Relaxed crystal structures

LaFeO3 (Cmcm), relaxed in r2SCAN:
{"group": "Cmcm", "cell": {"a": 12.26, "b": 7.06, "c": 10.566}, "sites": [["La", "4a", 0, 0, 0], ["La", "8e", 0.3324, 0, 0], ["Fe", "4c", 0, 0.3827, 0.25], ["Fe", "8g", 0.1359, 0.8013, 0.25], ["O", "4c", 0, 0.936, 0.25], ["O", "8f", 0, 0.3177, 0.0797], ["O", "8g", 0.1251, 0.5371, 0.25], ["O", "16h", 0.1759, 0.1585, 0.5845]]}

La2Fe3O7 (P21), relaxed in r2SCAN:
{"group": "P2_1", "cell": {"a": 5.404, "b": 7.84, "c": 7.965, "beta": 90.04}, "sites": [["La", "2a", 0.0089, 0, 0.0849], ["La", "2a", 0.0102, 0.8367, 0.5909], ["Fe", "2a", 0.4693, 0.3392, 0.1157], ["Fe", "2a", 0.4721, 0.0191, 0.3919], ["Fe", "2a", 0.4945, 0.6543, 0.2318], ["O", "2a", 0.1851, 0.532, 0.6124], ["O", "2a", 0.1905, 0.7888, 0.8919], ["O", "2a", 0.2199, 0.5084, 0.1801], ["O", "2a", 0.284, 0.8313, 0.3289], ["O", "2a", 0.2987, 0.0722, 0.5932], ["O", "2a", 0.3026, 0.2749, 0.9148], ["O", "2a", 0.3163, 0.1781, 0.2587]]}

CaLaFe3O7 (P21), relaxed in r2SCAN:
{"group": "P2_1", "cell": {"a": 5.302, "b": 7.937, "c": 7.972, "beta": 89.13}, "sites": [["Ca", "2a", -0.0287, 0, 0.0713], ["La", "2a", -0.0037, 0.8122, 0.5972], ["Fe", "2a", 0.4694, 0.2933, 0.0958], ["Fe", "2a", 0.4642, 0.0072, 0.3885], ["Fe", "2a", 0.5139, 0.6493, 0.2607], ["O", "2a", 0.1893, 0.5169, 0.6142], ["O", "2a", 0.1865, 0.7979, 0.8864], ["O", "2a", 0.2882, 0.4829, 0.1815], ["O", "2a", 0.3116, 0.7992, 0.3753], ["O", "2a", 0.266, 0.0795, 0.5745], ["O", "2a", 0.3012, 0.2635, 0.8982], ["O", "2a", 0.3064, 0.1284, 0.2228]]}

La2Co3O7 (P21), relaxed in r2SCAN:
{"group": "P2_1", "cell": {"a": 5.344, "b": 7.808, "c": 7.937, "beta": 90.85}, "sites": [["La", "2a", 0.0008, 0, 0.0806], ["La", "2a", 0.0033, 0.1702, 0.5881], ["Co", "2a", 0.4646, 0.1881, 0.9005], ["Co", "2a", 0.4668, 0.4963, 0.6105], ["Co", "2a", 0.4881, 0.3539, 0.2504], ["O", "2a", 0.1944, 0.7006, 0.1187], ["O", "2a", 0.1974, 0.9696, 0.3834], ["O", "2a", 0.2586, 0.9984, 0.8314], ["O", "2a", 0.2714, 0.4136, 0.423], ["O", "2a", 0.2744, 0.2543, 0.0857], ["O", "2a", 0.2836, 0.6821, 0.6628], ["O", "2a", 0.3077, 0.3417, 0.7534]]}

La4Fe6O15 (Cm), relaxed in r2SCAN:
{"group": "Cm", "cell": {"a": 11.176, "b": 11.533, "c": 5.27, "beta": 90.13}, "sites": [["La", "2a", 0, 0, 0], ["La", "2a", 0.3318, 0, 0.9543], ["La", "4b", 0.162, 0.337, 0.9558], ["Fe", "2a", 0.4968, 0, 0.4212], ["Fe", "2a", 0.8013, 0, 0.4388], ["Fe", "4b", 0.1863, 0.1301, 0.4854], ["Fe", "4b", 0.4229, 0.2465, 0.4506], ["O", "2a", 0.0997, 0, 0.6205], ["O", "2a", 0.3173, 0, 0.4658], ["O", "2a", 0.534, 0, 0.7647], ["O", "2a", 0.6557, 0, 0.2798], ["O", "2a", 0.8, 0, 0.7895], ["O", "4b", 0.0632, 0.2306, 0.6235], ["O", "4b", 0.1623, 0.1361, 0.1319], ["O", "4b", 0.3033, 0.211, 0.684], ["O", "4b", 0.3692, 0.3746, 0.2651], ["O", "4b", 0.4661, 0.1366, 0.1986]]}

LaFe3O6 (C2), relaxed in r2SCAN:
{"group": "C2", "cell": {"a": 13.983, "b": 9.923, "c": 9.897, "beta": 134.69}, "sites": [["La", "4c", 0.2125, 0, 0.186], ["La", "4c", 0.217, 0.4882, 0.2427], ["Fe", "2a", 0, 0.2643, 0], ["Fe", "2a", 0, 0.756, 0], ["Fe", "2b", 0, 0.2538, 0.5], ["Fe", "2b", 0, 0.7495, 0.5], ["Fe", "4c", 0.0096, 0.9936, 0.729], ["Fe", "4c", 0.0108, 0.5123, 0.2872], ["Fe", "4c", 0.2294, 0.2634, 0.9662], ["Fe", "4c", 0.2313, 0.2469, 0.4954], ["O", "4c", 0.0336, 0.418, 0.9127], ["O", "4c", 0.0358, 0.9182, 0.1522], ["O", "4c", 0.092, 0.8704, 0.481], ["O", "4c", 0.0933, 0.6316, 0.709], ["O", "4c", 0.1033, 0.1444, 0.4812], ["O", "4c", 0.1039, 0.149, 0.9226], ["O", "4c", 0.1047, 0.3563, 0.72], ["O", "4c", 0.1156, 0.6533, 0.293], ["O", "4c", 0.1633, 0.7091, 0.0743], ["O", "4c", 0.1702, 0.2208, 0.2531], ["O", "4c", 0.1769, 0.4216, 0.4904], ["O", "4c", 0.184, 0.9169, 0.8779]]}

LaGa3O6 (C2), no spin, relaxed in r2SCAN:
{"group": "C2", "cell": {"a": 13.927, "b": 9.923, "c": 9.872, "beta": 134.89}, "sites": [["La", "4c", 0.2123, 0, 0.1847], ["La", "4c", 0.2122, 0.4912, 0.2389], ["Ga", "2a", 0, 0.2695, 0], ["Ga", "2a", 0, 0.7718, 0], ["Ga", "2b", 0, 0.2521, 0.5], ["Ga", "2b", 0, 0.7495, 0.5], ["Ga", "4c", 0.01, 0.9886, 0.7242], ["Ga", "4c", 0.0126, 0.5044, 0.2965], ["Ga", "4c", 0.2339, 0.263, 0.9677], ["Ga", "4c", 0.2238, 0.2429, 0.4827], ["O", "4c", 0.0307, 0.424, 0.91], ["O", "4c", 0.0334, 0.9238, 0.1515], ["O", "4c", 0.0963, 0.8675, 0.489], ["O", "4c", 0.0899, 0.6292, 0.7048], ["O", "4c", 0.0932, 0.1371, 0.4707], ["O", "4c", 0.1121, 0.1488, 0.9241], ["O", "4c", 0.1023, 0.357, 0.7167], ["O", "4c", 0.1246, 0.6483, 0.3168], ["O", "4c", 0.163, 0.7157, 0.0844], ["O", "4c", 0.1632, 0.2203, 0.2435], ["O", "4c", 0.1782, 0.4126, 0.498], ["O", "4c", 0.1874, 0.9151, 0.8783]]}

LaFe3O6 (Iba2), relaxed in r2SCAN:
{"group": "Iba2", "cell": {"a": 9.847, "b": 9.908, "c": 9.918}, "sites": [["La", "8c", 0.0285, 0.2141, 0], ["Fe", "4a", 0, 0, 0.2302], ["Fe", "4b", 0, 0.5, 0.2373], ["Fe", "8c", 0.2205, 0.4935, 0.4888], ["Fe", "8c", 0.2416, 0.2617, 0.7447], ["O", "8c", 0.0848, 0.1669, 0.2757], ["O", "8c", 0.1187, 0.0306, 0.5739], ["O", "8c", 0.1115, 0.4078, 0.1193], ["O", "8c", 0.1225, 0.3956, 0.8442], ["O", "8c", 0.1819, 0.1085, 0.8397], ["O", "8c", 0.1914, 0.3134, 0.567]]}

La4Fe6O15 (Cm), relaxed in HSE06:
{"group": "Cm", "cell": {"a": 11.212, "b": 11.561, "c": 5.264, "beta": 89.73}, "sites": [["La", "2a", 0, 0, 0], ["La", "2a", 0.3321, 0, 0.9596], ["La", "4b", 0.161, 0.3373, 0.953], ["Fe", "2a", 0.4974, 0, 0.4222], ["Fe", "2a", 0.8008, 0, 0.4369], ["Fe", "4b", 0.1831, 0.1288, 0.4867], ["Fe", "4b", 0.4225, 0.248, 0.451], ["O", "2a", 0.092, 0, 0.6116], ["O", "2a", 0.3133, 0, 0.4762], ["O", "2a", 0.5325, 0, 0.7656], ["O", "2a", 0.6559, 0, 0.2765], ["O", "2a", 0.7988, 0, 0.7865], ["O", "4b", 0.0612, 0.2319, 0.6284], ["O", "4b", 0.1626, 0.1359, 0.1322], ["O", "4b", 0.2996, 0.214, 0.6778], ["O", "4b", 0.3704, 0.3754, 0.2617], ["O", "4b", 0.4643, 0.1348, 0.2041]]}
